Relaxed structures from a DFT study of Hf(OiPr)4 adsorbed on α-cristobalite SiO2(101) with 4.9 single silanols per nm²

They can include metastable forms and reference structures, such as a clean host or a free molecule. Learned potentials proposed many of the starting structures, and made any amorphous part.

A slab (C12H44HfO68Si32), relaxed in r2SCAN+rVV10 with the first 40 atoms held:
157
Lattice="12.8567 0 0 -2.0524 12.6918 0 0 0 32" pbc="T T F"
H 7.08 2.814 5
H 3.353 5.987 5
H -0.375 9.16 5
H 8.755 12.333 5
H 1.73 0.184 5.474
H 10.859 3.357 5.474
H 7.132 6.53 5.474
H 3.405 9.703 5.474
O 5.86 1.102 6.332
O 2.133 4.275 6.332
O 11.262 7.448 6.332
O 7.535 10.621 6.332
Si 6.589 2.542 6.355
Si 2.862 5.715 6.355
Si -0.866 8.888 6.355
Si 8.264 12.061 6.355
Si 2.254 0.294 6.843
O 9.267 0.518 6.773
Si 11.383 3.467 6.843
O 5.539 3.691 6.773
Si 7.656 6.64 6.843
O 1.812 6.864 6.773
Si 3.929 9.813 6.843
O 10.941 10.037 6.773
O 0 2.816 6.898
O 9.129 5.989 6.898
O 5.402 9.162 6.898
O 1.675 12.335 6.898
Si 5.232 0.017 7.345
O 2.383 1.84 7.29
Si 1.505 3.19 7.345
O 11.512 5.013 7.29
Si 10.634 6.363 7.345
O 7.785 8.186 7.29
Si 6.907 9.536 7.345
O 4.058 11.358 7.29
O 7.806 2.577 7.414
O 4.078 5.75 7.414
O 0.351 8.923 7.414
O 9.48 12.096 7.414
Si 1.653 8.069 7.848
Si 9.1 1.717 7.85
O 10.406 2.669 7.866
Si 5.379 4.892 7.852
O 6.68 5.848 7.864
O 2.955 9.023 7.862
Si 10.779 11.239 7.854
O -0.773 12.191 7.863
O 5.272 0.668 8.818
O 1.51 3.813 8.831
O 10.663 6.964 8.847
O 6.938 10.184 8.82
O 8.85 1.132 9.334
O 5.191 4.326 9.357
O 1.477 7.517 9.353
O 10.588 10.669 9.354
O 5.518 8.484 10.219
O 1.748 11.69 10.202
Si 4.599 0.406 10.252
O 0.035 2.176 10.272
Si 0.838 3.578 10.28
O 9.207 5.305 10.28
Si 10.013 6.71 10.302
Si 6.279 9.914 10.26
O 3.574 1.608 10.588
O -0.126 4.823 10.62
O 9.004 7.932 10.632
O 5.235 11.095 10.61
Si 9.378 1.298 10.855
Si 5.675 4.522 10.89
Si 1.954 7.742 10.883
Si 11.064 10.885 10.889
O 10.843 0.653 10.986
O 7.135 3.892 11.137
O 3.426 7.127 11.132
O -0.316 10.271 11.119
O 9.508 2.856 11.259
O 5.786 6.081 11.293
O 2.077 9.306 11.277
O -1.674 12.444 11.282
O 5.749 0.408 11.387
Si 12.348 1.11 11.381
O 2.029 3.584 11.38
Si 8.691 4.239 11.395
Si 4.978 7.475 11.372
O 7.44 9.932 11.385
Si 1.222 10.672 11.354
O 11.148 6.706 11.457
Si 3.351 2.743 11.716
Si 5.012 12.227 11.749
O 8.344 0.517 11.831
O 4.612 3.741 11.836
Si -0.331 5.92 11.801
O 0.9 6.975 11.825
Si 8.763 9.076 11.753
O 10.028 10.078 11.838
O 12.407 1.78 12.83
O 5.208 8.185 12.826
O 1.417 11.415 12.8
O 8.902 4.88 12.878
H 3.058 0.983 13.082
O 3.134 1.949 13.145
H 6.119 8.155 13.153
O 8.397 8.385 13.184
H 2.317 11.4 13.156
O 4.66 11.508 13.17
H 9.763 4.725 13.285
O -0.513 5.238 13.251
H 2.83 5.901 13.307
H 4.978 10.606 13.291
H 8.834 7.555 13.399
H 0.167 1.488 13.557
H 0.273 4.823 13.659
H 5.991 2.608 13.784
H 10.353 11.803 14.091
O 2.06 4.351 14.387
H 4.727 4.685 14.354
C 2.759 5.599 14.358
H 7.273 1.592 14.461
H -0.878 11.255 14.534
H 5.04 0.519 14.689
C 6.385 2.18 14.707
H 0.972 6.766 14.732
O 1.131 1.168 14.819
C 4.164 5.433 14.916
H 4.706 6.379 14.864
C -1.82 11.638 14.928
C 1.981 6.65 15.13
H 2.488 7.616 15.064
H 11.352 1.064 15.335
Hf 2.4 2.632 15.316
C 5.343 1.311 15.392
H 6.684 2.998 15.368
H 10.594 10.881 15.579
C 0.454 0.243 15.686
O 4.205 2.081 15.72
H 4.125 5.122 15.966
C 12.013 0.857 16.179
H 1.911 6.363 16.182
H 6.735 0.013 16.411
H 1.108 0.048 16.547
C 5.885 0.655 16.65
H 12.212 1.792 16.705
H 11.501 0.175 16.861
H 5.114 0.051 17.131
O 1.758 2.988 17.086
H 6.213 1.421 17.357
H 0.908 5.07 18.443
C 1.73 3.075 18.489
H 2.673 5.008 18.583
H 3.841 2.727 18.723
H 2.863 1.257 18.767
H 0.79 2.618 18.831
C 1.741 4.537 18.904
C 2.899 2.303 19.078
H 1.66 4.635 19.988
H 2.883 2.342 20.169

A slab (C12H44HfO68Si32), relaxed in r2SCAN+rVV10 with the first 40 atoms held:
157
Lattice="12.8567 0 0 -2.0524 12.6918 0 0 0 32" pbc="T T F"
H 7.08 2.814 5
H 3.353 5.987 5
H -0.375 9.16 5
H 8.755 12.333 5
H 1.73 0.184 5.474
H 10.859 3.357 5.474
H 7.132 6.53 5.474
H 3.405 9.703 5.474
O 5.86 1.102 6.332
O 2.133 4.275 6.332
O 11.262 7.448 6.332
O 7.535 10.621 6.332
Si 6.589 2.542 6.355
Si 2.862 5.715 6.355
Si -0.866 8.888 6.355
Si 8.264 12.061 6.355
Si 2.254 0.294 6.843
O 9.267 0.518 6.773
Si 11.383 3.467 6.843
O 5.539 3.691 6.773
Si 7.656 6.64 6.843
O 1.812 6.864 6.773
Si 3.929 9.813 6.843
O 10.941 10.037 6.773
O 0 2.816 6.898
O 9.129 5.989 6.898
O 5.402 9.162 6.898
O 1.675 12.335 6.898
Si 5.232 0.017 7.345
O 2.383 1.84 7.29
Si 1.505 3.19 7.345
O 11.512 5.013 7.29
Si 10.634 6.363 7.345
O 7.785 8.186 7.29
Si 6.907 9.536 7.345
O 4.058 11.358 7.29
O 7.806 2.577 7.414
O 4.078 5.75 7.414
O 0.351 8.923 7.414
O 9.48 12.096 7.414
Si 9.108 1.722 7.849
Si 1.644 8.062 7.85
O 10.409 2.677 7.863
Si 5.377 4.892 7.854
O 6.681 5.846 7.864
O 2.952 9.014 7.866
Si 10.782 11.239 7.851
O -0.774 12.195 7.864
O 5.262 0.628 8.841
O 1.544 3.835 8.82
O 10.657 7.01 8.823
O 6.918 10.158 8.833
O 1.38 7.48 9.331
O 8.933 1.158 9.35
O 5.186 4.319 9.353
O 10.606 10.674 9.357
O 0.097 2.149 10.215
O 9.199 5.345 10.228
Si 4.61 0.37 10.292
Si 0.874 3.571 10.255
Si 10 6.752 10.267
O 5.451 8.515 10.269
Si 6.251 9.919 10.284
O 1.766 11.648 10.268
O 3.594 1.585 10.625
O -0.16 4.761 10.59
O 8.983 7.955 10.626
O 5.276 11.157 10.623
Si 1.92 7.641 10.848
Si 9.407 1.381 10.881
Si 5.659 4.53 10.889
Si 11.095 10.883 10.888
O 3.387 6.992 10.951
O 10.879 0.767 11.138
O 7.134 3.915 11.125
O -0.304 10.253 11.147
O 9.529 2.946 11.265
O 5.775 6.09 11.283
O 2.061 9.199 11.252
O -1.652 12.444 11.281
O 5.748 0.373 11.441
Si 12.429 1.134 11.368
O 2.029 3.579 11.387
Si 8.673 4.311 11.367
O 11.161 6.752 11.391
Si 4.886 7.447 11.364
O 7.439 9.93 11.387
Si 1.256 10.588 11.391
Si -0.383 5.876 11.746
Si 8.775 9.109 11.737
O 8.353 0.613 11.825
Si 3.354 2.725 11.751
O 4.619 3.728 11.839
O 0.896 6.861 11.835
O 10.029 10.115 11.836
Si 5.06 12.261 11.796
O -0.199 1.842 12.824
O 8.864 5.016 12.828
O 4.934 8.102 12.824
O 1.488 11.232 12.87
H 0.713 1.816 13.149
O 2.993 2.025 13.18
H -0.43 4.217 13.247
H 9.773 5.046 13.159
O -0.731 5.129 13.152
H 8.35 7.442 13.175
O 8.603 8.38 13.203
H 2.369 11.111 13.248
O 4.836 11.583 13.241
H 8.075 12.072 13.258
H 3.419 1.184 13.38
H 5.582 7.74 13.495
H 5.601 11.142 13.672
H 6.186 5.313 14.222
H 11.239 8.729 14.237
C 8.011 11.847 14.329
H 9.927 10.823 14.367
O 7.236 10.648 14.456
O 6.657 7.264 14.562
H 8.349 0.437 14.675
H 10.968 7.033 14.671
H 10.007 12.554 14.713
H 9.916 1.232 14.879
C 9.419 11.648 14.869
C 9.366 0.301 15.041
H 4.137 6.52 14.968
C 11.372 7.985 15.025
C 6.232 5.999 15.079
H -0.415 7.853 15.2
Hf 7.557 8.898 15.333
H 8.241 5.415 15.592
C 4.849 6.124 15.694
H 4.101 9.371 15.769
H 9.39 11.438 15.943
H 4.491 5.149 16.029
H 4.764 10.992 16.047
H 9.329 0.104 16.116
C 7.261 5.481 16.067
O 9.291 8.597 16.059
C 10.666 8.406 16.303
H 6.986 4.488 16.426
C 4.331 10.116 16.535
H 4.884 6.798 16.553
H 11.075 9.371 16.636
H 7.329 6.152 16.929
O 6.475 9.093 16.911
H 3.397 10.415 17.015
H 10.444 6.418 17.096
C 10.838 7.385 17.415
C 5.309 9.552 17.555
H -0.964 7.263 17.667
H 4.846 8.688 18.056
H 6.142 11.449 18.129
H 10.297 7.7 18.308
C 5.688 10.579 18.609
H 4.808 10.91 19.164
H 6.407 10.157 19.311

A slab (C12H44HfO68Si32), relaxed in r2SCAN+rVV10 with the first 40 atoms held:
157
Lattice="12.8567 0 0 -2.0524 12.6918 0 0 0 32" pbc="T T F"
H 7.08 2.814 5
H 3.353 5.987 5
H -0.375 9.16 5
H 8.755 12.333 5
H 1.73 0.184 5.474
H 10.859 3.357 5.474
H 7.132 6.53 5.474
H 3.405 9.703 5.474
O 5.86 1.102 6.332
O 2.133 4.275 6.332
O 11.262 7.448 6.332
O 7.535 10.621 6.332
Si 6.589 2.542 6.355
Si 2.862 5.715 6.355
Si -0.866 8.888 6.355
Si 8.264 12.061 6.355
Si 2.254 0.294 6.843
O 9.267 0.518 6.773
Si 11.383 3.467 6.843
O 5.539 3.691 6.773
Si 7.656 6.64 6.843
O 1.812 6.864 6.773
Si 3.929 9.813 6.843
O 10.941 10.037 6.773
O 0 2.816 6.898
O 9.129 5.989 6.898
O 5.402 9.162 6.898
O 1.675 12.335 6.898
Si 5.232 0.017 7.345
O 2.383 1.84 7.29
Si 1.505 3.19 7.345
O 11.512 5.013 7.29
Si 10.634 6.363 7.345
O 7.785 8.186 7.29
Si 6.907 9.536 7.345
O 4.058 11.358 7.29
O 7.806 2.577 7.414
O 4.078 5.75 7.414
O 0.351 8.923 7.414
O 9.48 12.096 7.414
Si 5.38 4.896 7.848
Si 9.107 1.719 7.853
O 10.408 2.675 7.864
O 6.681 5.851 7.862
Si 1.65 8.066 7.853
O 2.954 9.019 7.863
Si 10.775 11.236 7.851
O -0.776 12.189 7.865
O 5.237 0.64 8.831
O 1.532 3.796 8.845
O 10.666 7.009 8.82
O 6.937 10.188 8.819
O 10.533 10.653 9.336
O 8.922 1.156 9.359
O 5.206 4.338 9.351
O 1.462 7.492 9.352
O 9.221 5.323 10.216
O 5.456 8.532 10.213
Si 4.564 0.416 10.281
O 0.07 2.139 10.275
Si 0.874 3.546 10.296
Si 9.995 6.747 10.256
Si 6.263 9.935 10.254
O 1.701 11.71 10.283
O 3.602 1.666 10.61
O -0.135 4.768 10.622
O 8.96 7.937 10.595
O 5.248 11.144 10.595
Si 9.402 1.362 10.894
Si 5.674 4.573 10.882
Si 1.93 7.715 10.888
Si 11.051 10.825 10.861
O -0.34 10.184 11.012
O 7.142 3.953 11.149
O 3.403 7.099 11.135
O 10.86 0.733 11.15
O 9.512 2.924 11.288
O 5.801 6.14 11.259
O 2.052 9.277 11.267
O -1.679 12.385 11.259
O 5.753 0.425 11.38
Si 12.417 1.077 11.397
Si 8.694 4.312 11.373
O 11.151 6.758 11.387
Si 4.943 7.502 11.361
O 7.419 9.932 11.384
Si 1.171 10.636 11.39
O 2.006 3.543 11.454
Si -0.377 5.907 11.748
Si 8.734 9.059 11.743
Si 5.027 12.282 11.721
O 8.337 0.59 11.842
Si 3.384 2.757 11.794
O 4.609 3.818 11.825
O 0.884 6.914 11.831
O 10.011 10.045 11.832
O 8.931 5.025 12.825
O 5.146 8.225 12.814
O 1.265 11.294 12.846
O -0.216 1.722 12.877
H 6.055 8.237 13.146
H 4.669 10.542 13.107
O 3.192 2.06 13.236
H 9.842 4.991 13.152
O -0.735 5.21 13.178
O 8.377 8.328 13.155
O 4.823 11.5 13.158
H 0.657 1.584 13.267
H 8.691 7.423 13.271
H 6.327 2.832 13.387
H -0.303 4.373 13.382
H 3.971 1.613 13.63
H 1.88 10.957 13.555
H 7.501 11.212 13.815
H 0.989 8.849 14.047
H 2.564 8.035 14.081
H 8.335 1.68 14.265
O 5.705 1.163 14.379
C 6.322 2.456 14.416
H 10.021 0.074 14.52
C 1.771 8.46 14.7
C 7.958 11.688 14.686
O 2.903 10.581 14.765
H 8.991 11.342 14.766
C 7.758 2.354 14.901
H 8.232 3.336 14.877
H 4.479 3.471 14.932
C 5.507 3.396 15.288
H 5.946 4.396 15.275
H 1.338 7.66 15.303
Hf 4.045 12.151 15.314
H 6.713 9.318 15.364
C 2.341 9.551 15.588
O 5.85 11.8 15.845
H 7.795 1.979 15.929
H 4.216 8.563 15.95
C 7.177 11.336 15.944
H 3.261 1.351 16.174
C 7.173 9.84 16.207
H 1.53 9.998 16.181
H 5.496 3.035 16.32
H 8.191 9.463 16.322
H 0.599 12.398 16.422
C 3.402 9.007 16.529
H 7.638 11.846 16.802
C 2.997 0.61 16.931
O 3.207 12.5 17.01
H 6.606 9.61 17.11
H 2.982 8.237 17.18
H 3.809 9.798 17.163
H 2.173 1.005 17.529
C 4.201 0.286 17.804
H 4.543 1.21 18.293
H 1.46 11.031 18.42
C 1.821 11.955 18.879
H 2.71 11.723 19.466
H 1.047 12.331 19.551

A slab (C12H44HfO68Si32), relaxed in r2SCAN+rVV10 with the first 40 atoms held:
157
Lattice="12.8567 0 0 -2.0524 12.6918 0 0 0 32" pbc="T T F"
H 7.08 2.814 5
H 3.353 5.987 5
H -0.375 9.16 5
H 8.755 12.333 5
H 1.73 0.184 5.474
H 10.859 3.357 5.474
H 7.132 6.53 5.474
H 3.405 9.703 5.474
O 5.86 1.102 6.332
O 2.133 4.275 6.332
O 11.262 7.448 6.332
O 7.535 10.621 6.332
Si 6.589 2.542 6.355
Si 2.862 5.715 6.355
Si -0.866 8.888 6.355
Si 8.264 12.061 6.355
Si 2.254 0.294 6.843
O 9.267 0.518 6.773
Si 11.383 3.467 6.843
O 5.539 3.691 6.773
Si 7.656 6.64 6.843
O 1.812 6.864 6.773
Si 3.929 9.813 6.843
O 10.941 10.037 6.773
O 0 2.816 6.898
O 9.129 5.989 6.898
O 5.402 9.162 6.898
O 1.675 12.335 6.898
Si 5.232 0.017 7.345
O 2.383 1.84 7.29
Si 1.505 3.19 7.345
O 11.512 5.013 7.29
Si 10.634 6.363 7.345
O 7.785 8.186 7.29
Si 6.907 9.536 7.345
O 4.058 11.358 7.29
O 7.806 2.577 7.414
O 4.078 5.75 7.414
O 0.351 8.923 7.414
O 9.48 12.096 7.414
Si 9.108 1.721 7.847
Si 5.38 4.892 7.846
Si 10.773 11.238 7.849
O 10.408 2.678 7.863
O 6.679 5.85 7.863
Si 1.65 8.065 7.855
O 2.954 9.018 7.864
O -0.774 12.186 7.866
O 5.248 0.628 8.845
O 1.54 3.831 8.823
O 10.67 7.007 8.822
O 6.92 10.168 8.829
O 8.933 1.149 9.344
O 5.21 4.288 9.333
O 10.507 10.675 9.338
O 1.462 7.495 9.358
O 0.122 2.115 10.216
O 9.206 5.344 10.224
Si 4.607 0.376 10.308
Si 0.881 3.546 10.261
Si 10.004 6.753 10.262
O 5.476 8.545 10.301
Si 6.278 9.952 10.291
O 1.768 11.652 10.274
O -0.159 4.735 10.605
O 8.989 7.953 10.612
O 5.293 11.179 10.636
O 3.603 1.594 10.662
Si 11.06 10.833 10.849
Si 9.435 1.371 10.866
Si 5.696 4.522 10.858
Si 1.941 7.674 10.896
O -0.334 10.171 10.926
O 10.897 0.735 11.104
O 7.163 3.902 11.134
O 3.417 7.063 11.122
O 9.574 2.94 11.233
O 5.818 6.092 11.194
O 2.036 9.229 11.326
O -1.644 12.388 11.273
O 5.762 0.378 11.445
Si 12.448 1.085 11.356
O 2.033 3.567 11.392
Si 8.709 4.294 11.357
O 11.164 6.741 11.391
Si 4.961 7.449 11.381
O 7.462 9.954 11.393
Si 1.165 10.597 11.352
Si -0.376 5.867 11.743
O 8.372 0.645 11.83
Si 3.376 2.749 11.78
O 4.643 3.761 11.815
O 0.9 6.856 11.835
Si 8.765 9.076 11.759
O 10.05 10.055 11.849
Si 5.087 12.289 11.804
O -0.202 1.793 12.815
O 8.928 4.967 12.833
O 1.148 11.27 12.813
O 5.135 8.016 12.892
H 9.844 4.961 13.145
H 0.68 1.703 13.2
O 3.076 2.147 13.248
O -0.724 5.143 13.164
H 6.027 8.262 13.168
O 8.427 8.351 13.179
H -0.386 4.247 13.281
H 8.711 7.436 13.277
O 5.052 11.634 13.273
H 6.309 2.266 13.369
H 1.824 11.063 13.492
H 4.231 11.307 13.684
H 3.825 1.817 13.792
H 3.189 9.045 13.958
H -0.726 12.405 14.199
C 6.219 2.284 14.462
H 4.838 3.95 14.496
H 6.545 4.404 14.577
H 7.802 0.842 14.764
O 5.179 1.346 14.795
H 8.329 2.531 14.77
H 0.849 9.204 14.778
O 2.903 10.893 14.78
C 5.806 3.672 14.912
C 2.986 9.457 14.951
C 7.533 1.851 15.081
C -1.201 12.102 15.135
H 10.581 12.276 15.059
H 1.654 2.081 15.298
H -1.03 11.032 15.258
H 1.687 7.845 15.538
C 1.658 8.934 15.459
H 5.071 9.569 15.477
H 4.287 8.046 15.917
C 4.15 9.127 15.861
Hf 2.632 12.516 15.9
H 5.747 3.71 16.003
C 1.184 1.679 16.199
H 0.112 1.88 16.158
H 7.46 1.88 16.172
C 1.443 0.186 16.297
O 0.79 12.649 16.35
H 1.434 9.346 16.448
H 3.97 9.512 16.869
H 1.603 2.2 17.062
H -1.03 12.501 17.239
O 3.698 12.379 17.466
H 8.341 0.154 17.913
H 5.941 11.114 18.008
C 5.82 12.069 18.52
C 4.348 12.383 18.72
H 6.626 1.829 18.798
H 3.889 11.593 19.331
C 6.179 1.032 19.396
H 5.112 1.236 19.504
H 6.336 12.018 19.48
H 6.636 1.046 20.387

A slab (C12H44HfO68Si32), relaxed in r2SCAN+rVV10 with the first 40 atoms held:
157
Lattice="12.8567 0 0 -2.0524 12.6918 0 0 0 32" pbc="T T F"
H 7.08 2.814 5
H 3.353 5.987 5
H -0.375 9.16 5
H 8.755 12.333 5
H 1.73 0.184 5.474
H 10.859 3.357 5.474
H 7.132 6.53 5.474
H 3.405 9.703 5.474
O 5.86 1.102 6.332
O 2.133 4.275 6.332
O 11.262 7.448 6.332
O 7.535 10.621 6.332
Si 6.589 2.542 6.355
Si 2.862 5.715 6.355
Si -0.866 8.888 6.355
Si 8.264 12.061 6.355
Si 2.254 0.294 6.843
O 9.267 0.518 6.773
Si 11.383 3.467 6.843
O 5.539 3.691 6.773
Si 7.656 6.64 6.843
O 1.812 6.864 6.773
Si 3.929 9.813 6.843
O 10.941 10.037 6.773
O 0 2.816 6.898
O 9.129 5.989 6.898
O 5.402 9.162 6.898
O 1.675 12.335 6.898
Si 5.232 0.017 7.345
O 2.383 1.84 7.29
Si 1.505 3.19 7.345
O 11.512 5.013 7.29
Si 10.634 6.363 7.345
O 7.785 8.186 7.29
Si 6.907 9.536 7.345
O 4.058 11.358 7.29
O 7.806 2.577 7.414
O 4.078 5.75 7.414
O 0.351 8.923 7.414
O 9.48 12.096 7.414
Si 9.104 1.714 7.851
O 10.405 2.674 7.865
Si 5.38 4.896 7.85
O 6.683 5.847 7.864
Si 1.653 8.065 7.856
O 2.951 9.024 7.862
Si 10.781 11.239 7.853
O -0.776 12.197 7.864
O 5.244 0.688 8.804
O 1.521 3.824 8.83
O 10.638 7 8.83
O 6.892 10.2 8.812
O 8.912 1.098 9.332
O 5.2 4.345 9.361
O 1.484 7.489 9.358
O 10.614 10.666 9.358
Si 4.563 0.443 10.238
O 5.475 8.524 10.235
O 1.739 11.71 10.219
O 0.029 2.198 10.258
Si 0.839 3.601 10.27
O 9.184 5.368 10.286
Si 9.975 6.781 10.28
Si 6.217 9.964 10.259
O 3.525 1.642 10.554
O -0.158 4.83 10.596
O 8.961 7.992 10.617
O 5.199 11.165 10.612
Si 9.37 1.324 10.869
Si 5.652 4.543 10.9
Si 1.963 7.719 10.894
Si 11.086 10.893 10.893
O 10.844 0.727 11.146
O 9.497 2.902 11.174
O 7.122 3.94 11.188
O 3.429 7.116 11.174
O 2.065 9.291 11.242
O -0.301 10.303 11.181
O 5.762 6.097 11.346
O 7.428 10.024 11.335
O -1.676 12.462 11.258
O 5.724 0.501 11.352
Si 12.383 1.136 11.383
O 1.992 3.61 11.41
Si 8.687 4.277 11.383
O 11.147 6.814 11.398
Si 4.977 7.54 11.442
Si 1.257 10.677 11.38
Si 3.319 2.737 11.729
Si -0.382 5.954 11.742
Si 8.722 9.16 11.712
O 8.317 0.57 11.835
O 4.592 3.734 11.822
O 0.891 6.944 11.837
O 10.033 10.095 11.837
Si 4.958 12.293 11.764
O 5.338 8.217 12.826
O 1.533 11.373 12.827
O -0.254 1.806 12.855
O 8.956 4.848 12.88
O 3.006 1.988 13.142
H 9.884 4.921 13.143
H 2.46 11.357 13.124
H 0.652 1.759 13.191
O -0.734 5.23 13.162
H 6.437 6.119 13.201
O 8.329 8.485 13.162
O 4.533 11.643 13.171
H 3.357 1.095 13.254
H -0.336 4.369 13.33
H 8.487 11.706 13.443
H 9.012 8.032 13.673
H 5.217 11.09 13.676
H 4.153 5.185 13.922
H 2.96 9.044 13.961
H 6.46 4.17 14.159
O 6.591 6.215 14.154
H 2.737 7.327 14.305
O 6.369 10.456 14.466
C 8.472 11.643 14.532
Hf 6.337 8.461 14.612
C 2.621 8.331 14.716
H 6.512 12.475 14.679
C 6.119 4.99 14.8
H 9.023 10.752 14.842
C 4.607 4.994 14.895
H 9.494 6.462 14.877
H 1.561 8.507 14.909
H 8.982 12.524 14.928
H 10.394 8.011 15.017
C 7.042 11.582 15.037
H 4.256 4.019 15.24
H 4.277 5.763 15.594
C 9.95 7.174 15.571
O 4.802 8.239 15.746
H 3.622 10.637 15.848
O 7.79 8.188 15.891
H 7.875 4.872 16.037
C 3.436 8.498 15.99
C 6.792 4.904 16.147
H 10.773 6.664 16.076
C 8.909 7.682 16.564
C 3.282 9.893 16.574
C 6.951 11.534 16.551
H 6.467 3.999 16.663
H 3.092 7.764 16.733
H 6.518 5.768 16.757
H 2.238 10.098 16.817
H 9.828 9.604 16.914
H 7.437 10.632 16.926
H 5.908 11.522 16.87
H 7.439 12.406 16.992
H 8.586 6.83 17.179
C 9.494 8.738 17.489
H 3.881 9.996 17.48
H 10.349 8.337 18.038
H 8.746 9.07 18.21

The free adsorbate (C12H28HfO4), relaxed in r2SCAN+rVV10:
45
C12H28HfO4
Hf -0.047 0.1 0.184
C -0.777 3.61 -1.289
C 0.022 2.543 -2.019
C 1.453 2.982 -2.284
O 0.027 1.355 -1.268
H -0.824 4.531 -1.874
H -0.308 3.832 -0.327
H -1.794 3.265 -1.102
H -0.466 2.327 -2.98
H 1.952 3.213 -1.34
H 1.476 3.872 -2.916
H 2.009 2.187 -2.782
C 3.173 -2.403 0.307
C 3.075 -0.899 0.508
C 3.756 -0.128 -0.611
O 1.725 -0.524 0.591
H 2.66 -2.928 1.113
H 4.216 -2.727 0.289
H 2.707 -2.682 -0.64
H 3.554 -0.638 1.462
H 3.655 0.946 -0.45
H 3.293 -0.376 -1.569
H 4.819 -0.374 -0.665
C -1.239 -2.852 -2.202
C -1.63 -2.631 -0.75
C -1.085 -3.717 0.162
O -1.165 -1.376 -0.321
H -0.15 -2.873 -2.293
H -1.62 -2.043 -2.826
H -1.635 -3.798 -2.574
H -2.727 -2.621 -0.676
H 0.006 -3.734 0.106
H -1.373 -3.526 1.196
H -1.463 -4.699 -0.129
C -2.465 -0.045 3.132
C -1.703 1.22 2.773
C -2.632 2.342 2.338
O -0.782 0.947 1.747
H -1.775 -0.833 3.438
H -3.028 -0.398 2.265
H -3.165 0.137 3.95
H -1.132 1.553 3.652
H -2.056 3.225 2.06
H -3.321 2.612 3.141
H -3.217 2.025 1.471
